Relaxed structures: La2Au7Al3

In La2Au7Al3, one Al atom in 6 (next to 2 Al and 6 Au) was replaced by Si, Ga or Pb. All runs used one cell of 24 atoms, in which the atoms and the lattice relaxed.

La2Au7Al3 (P2/m), relaxed in r2SCAN+SOC:
{"group": "P2/m", "cell": {"a": 5.779, "b": 4.46, "c": 9.329, "beta": 91.08}, "sites": [["Al", "1h", 0.5, 0.5, 0.5], ["Al", "2n", 0.2362, 0.5, 0.2483], ["Au", "1b", 0, 0.5, 0], ["Au", "1e", 0.5, 0.5, 0], ["Au", "1f", 0, 0.5, 0.5], ["Au", "2m", 0.2617, 0, 0.0997], ["Au", "2m", 0.2864, 0, 0.4104], ["La", "2m", 0.2317, 0, 0.7528]]}

La2Au7Al3 (P2/m), relaxed in HSE06:
{"group": "P2/m", "cell": {"a": 5.778, "b": 4.496, "c": 9.35, "beta": 91.17}, "sites": [["Al", "1h", 0.5, 0.5, 0.5], ["Al", "2n", 0.2356, 0.5, 0.2481], ["Au", "1b", 0, 0.5, 0], ["Au", "1e", 0.5, 0.5, 0], ["Au", "1f", 0, 0.5, 0.5], ["Au", "2m", 0.2613, 0, 0.0991], ["Au", "2m", 0.2855, 0, 0.4104], ["La", "2m", 0.2325, 0, 0.7523]]}

Si substituting for Al (next to 2 Al and 6 Au) in La2Au7Al3 (P2/m), 1 in 6, relaxed in r2SCAN:
{"group": "C2/m", "cell": {"a": 11.619, "b": 8.938, "c": 10.864, "beta": 121.12}, "sites": [["Al", "2d", 0, 0.5, 0.5], ["Al", "4i", 0.0041, 0, 0.2514], ["Al", "4i", 0.0051, 0.5, 0.2465], ["Au", "2a", 0, 0, 0], ["Au", "2b", 0, 0.5, 0], ["Au", "4i", 0.2477, 0.5, 0.991], ["Au", "4i", 0.2488, 0, 0.478], ["Au", "8j", 0.0638, 0.2536, 0.4102], ["Au", "8j", 0.0804, 0.2473, 0.9007], ["La", "8j", 0.2418, 0.2592, 0.2498], ["Si", "2c", 0, 0, 0.5]]}

Si substituting for Al (next to 2 Al and 6 Au) in La2Au7Al3 (P2/m), 1 in 6, relaxed in PBEsol:
{"group": "C2/m", "cell": {"a": 11.442, "b": 8.9, "c": 10.783, "beta": 121.01}, "sites": [["Al", "2d", 0, 0.5, 0.5], ["Al", "4i", 0.0024, 0, 0.2503], ["Al", "4i", 0.0052, 0.5, 0.247], ["Au", "2a", 0, 0, 0], ["Au", "2b", 0, 0.5, 0], ["Au", "4i", 0.2475, 0, 0.4852], ["Au", "4i", 0.2485, 0.5, 0.9942], ["Au", "8j", 0.0655, 0.2537, 0.4108], ["Au", "8j", 0.0802, 0.2482, 0.9018], ["La", "8j", 0.2425, 0.2587, 0.2496], ["Si", "2c", 0, 0, 0.5]]}

Si substituting for Al (next to 2 Al and 6 Au) in La2Au7Al3 (P2/m), 1 in 6, relaxed in HSE06:
{"group": "C2/m", "cell": {"a": 11.567, "b": 8.981, "c": 10.848, "beta": 120.9}, "sites": [["Al", "2d", 0, 0.5, 0.5], ["Al", "4i", 0.0045, 0, 0.2513], ["Al", "4i", 0.0071, 0.5, 0.2463], ["Au", "2a", 0, 0, 0], ["Au", "2b", 0, 0.5, 0], ["Au", "4i", 0.2465, 0, 0.4806], ["Au", "4i", 0.2479, 0.5, 0.9919], ["Au", "8j", 0.0633, 0.2555, 0.4095], ["Au", "8j", 0.0811, 0.2475, 0.9017], ["La", "8j", 0.2423, 0.2601, 0.2506], ["Si", "2c", 0, 0, 0.5]]}

Ga substituting for Al (next to 2 Al and 6 Au) in La2Au7Al3 (P2/m), 1 in 6, relaxed in r2SCAN:
{"group": "C2/m", "cell": {"a": 11.604, "b": 8.974, "c": 10.883, "beta": 121.1}, "sites": [["Al", "2d", 0, 0.5, 0.5], ["Al", "4i", 0.0036, 0, 0.2499], ["Al", "4i", 0.0047, 0.5, 0.2466], ["Au", "2a", 0, 0, 0], ["Au", "2b", 0, 0.5, 0], ["Au", "4i", 0.2479, 0.5, 0.9932], ["Au", "4i", 0.2488, 0, 0.4845], ["Au", "8j", 0.0634, 0.2544, 0.4094], ["Au", "8j", 0.0805, 0.2479, 0.9009], ["Ga", "2c", 0, 0, 0.5], ["La", "8j", 0.2409, 0.2547, 0.2484]]}

Ga substituting for Al (next to 2 Al and 6 Au) in La2Au7Al3 (P2/m), 1 in 6, relaxed in PBEsol:
{"group": "C2/m", "cell": {"a": 11.445, "b": 8.925, "c": 10.806, "beta": 121.02}, "sites": [["Al", "2d", 0, 0.5, 0.5], ["Al", "4i", 0.0032, 0, 0.2491], ["Al", "4i", 0.0054, 0.5, 0.247], ["Au", "2a", 0, 0, 0], ["Au", "2b", 0, 0.5, 0], ["Au", "4i", 0.2487, 0.5, 0.9956], ["Au", "4i", 0.2488, 0, 0.4882], ["Au", "8j", 0.065, 0.2537, 0.4099], ["Au", "8j", 0.0806, 0.2486, 0.902], ["Ga", "2c", 0, 0, 0.5], ["La", "8j", 0.2413, 0.2542, 0.248]]}

Ga substituting for Al (next to 2 Al and 6 Au) in La2Au7Al3 (P2/m), 1 in 6, relaxed in HSE06:
{"group": "C2/m", "cell": {"a": 11.577, "b": 9.004, "c": 10.883, "beta": 120.99}, "sites": [["Al", "2d", 0, 0.5, 0.5], ["Al", "4i", 0.005, 0, 0.2494], ["Al", "4i", 0.0066, 0.5, 0.2467], ["Au", "2a", 0, 0, 0], ["Au", "2b", 0, 0.5, 0], ["Au", "4i", 0.2482, 0.5, 0.9947], ["Au", "4i", 0.2486, 0, 0.4872], ["Au", "8j", 0.0634, 0.2544, 0.4092], ["Au", "8j", 0.0812, 0.2482, 0.9016], ["Ga", "2c", 0, 0, 0.5], ["La", "8j", 0.2409, 0.2546, 0.2484]]}

Pb substituting for Al (next to 2 Al and 6 Au) in La2Au7Al3 (P2/m), 1 in 6, relaxed in r2SCAN:
{"group": "C2/m", "cell": {"a": 11.647, "b": 9.097, "c": 11.056, "beta": 121.52}, "sites": [["Al", "2d", 0, 0.5, 0.5], ["Al", "4i", 0.2367, 0.5, 0.2368], ["Al", "4i", 0.2381, 0, 0.2397], ["Au", "2a", 0, 0, 0], ["Au", "2b", 0, 0.5, 0], ["Au", "4i", 0.207, 0.5, 0.4485], ["Au", "4i", 0.2426, 0.5, 0.9905], ["Au", "8j", 0.1682, 0.269, 0.5958], ["Au", "8j", 0.177, 0.252, 0.0968], ["La", "8j", 0.0016, 0.2448, 0.2466], ["Pb", "2c", 0, 0, 0.5]]}

Pb substituting for Al (next to 2 Al and 6 Au) in La2Au7Al3 (P2/m), 1 in 6, relaxed in PBEsol:
{"group": "C2/m", "cell": {"a": 11.495, "b": 9.04, "c": 10.927, "beta": 121.22}, "sites": [["Al", "2d", 0, 0.5, 0.5], ["Al", "4i", 0.2367, 0.5, 0.2377], ["Al", "4i", 0.2369, 0, 0.2423], ["Au", "2a", 0, 0, 0], ["Au", "2b", 0, 0.5, 0], ["Au", "4i", 0.2119, 0.5, 0.4558], ["Au", "4i", 0.2442, 0.5, 0.9921], ["Au", "8j", 0.1696, 0.2658, 0.596], ["Au", "8j", 0.1756, 0.2514, 0.0951], ["La", "8j", 0.001, 0.2455, 0.2468], ["Pb", "2c", 0, 0, 0.5]]}

Pb substituting for Al (next to 2 Al and 6 Au) in La2Au7Al3 (P2/m), 1 in 6, relaxed in r2SCAN+SOC:
{"group": "C2/m", "cell": {"a": 11.637, "b": 9.047, "c": 11.035, "beta": 121.54}, "sites": [["Al", "2d", 0, 0.5, 0.5], ["Al", "4i", 0.2361, 0.5, 0.2378], ["Al", "4i", 0.2371, 0, 0.2396], ["Au", "2a", 0, 0, 0], ["Au", "2b", 0, 0.5, 0], ["Au", "4i", 0.2073, 0.5, 0.4502], ["Au", "4i", 0.2423, 0.5, 0.9904], ["Au", "8j", 0.1687, 0.2686, 0.5968], ["Au", "8j", 0.1772, 0.2522, 0.0963], ["La", "8j", 0.0018, 0.2444, 0.2465], ["Pb", "2c", 0, 0, 0.5]]}

Pb substituting for Al (next to 2 Al and 6 Au) in La2Au7Al3 (P2/m), 1 in 6, relaxed in HSE06:
{"group": "C2/m", "cell": {"a": 11.622, "b": 9.127, "c": 11.049, "beta": 121.62}, "sites": [["Al", "2d", 0, 0.5, 0.5], ["Al", "4i", 0.2347, 0.5, 0.2383], ["Al", "4i", 0.2352, 0, 0.2407], ["Au", "2a", 0, 0, 0], ["Au", "2b", 0, 0.5, 0], ["Au", "4i", 0.2134, 0.5, 0.4563], ["Au", "4i", 0.2443, 0.5, 0.9925], ["Au", "8j", 0.1662, 0.268, 0.596], ["Au", "8j", 0.1782, 0.2518, 0.096], ["La", "8j", 0.0036, 0.2436, 0.2475], ["Pb", "2c", 0, 0, 0.5]]}
